Relaxed crystal structures

Li2BeSiO4 (C2221), relaxed in PBE:
{"group": "C222_1", "cell": {"a": 6.989, "b": 6.929, "c": 6.134}, "sites": [["Si", "4a", 0.1811, 0, 0], ["Be", "4b", 0, 0.6819, 0.25], ["Li", "4a", 0.8048, 0, 0], ["Li", "4b", 0, 0.3185, 0.25], ["O", "8c", 0.3149, 0.9683, 0.783], ["O", "8c", 0.0353, 0.8139, 0.0311]]}

MgBeSiO4 (I-4), relaxed in PBE:
{"group": "I-4", "cell": {"a": 4.479, "c": 7.345}, "sites": [["Si", "2a", 0, 0, 0], ["Be", "2c", 0, 0.5, 0.25], ["Mg", "2b", 0, 0, 0.5], ["O", "8g", 0.1723, 0.2576, 0.1214]]}

LiSi2BO6 (C2), relaxed in PBE:
{"group": "C2", "cell": {"a": 8.379, "b": 4.995, "c": 5.328, "beta": 90.26}, "sites": [["B", "2a", 0, 0.455, 0], ["Li", "2a", 0, 0.9567, 0], ["Si", "4c", 0.2422, 0.7209, 0.6757], ["O", "4c", 0.1137, 0.2683, 0.1232], ["O", "4c", 0.0787, 0.6395, 0.8212], ["O", "4c", 0.3003, 0.4929, 0.4785]]}
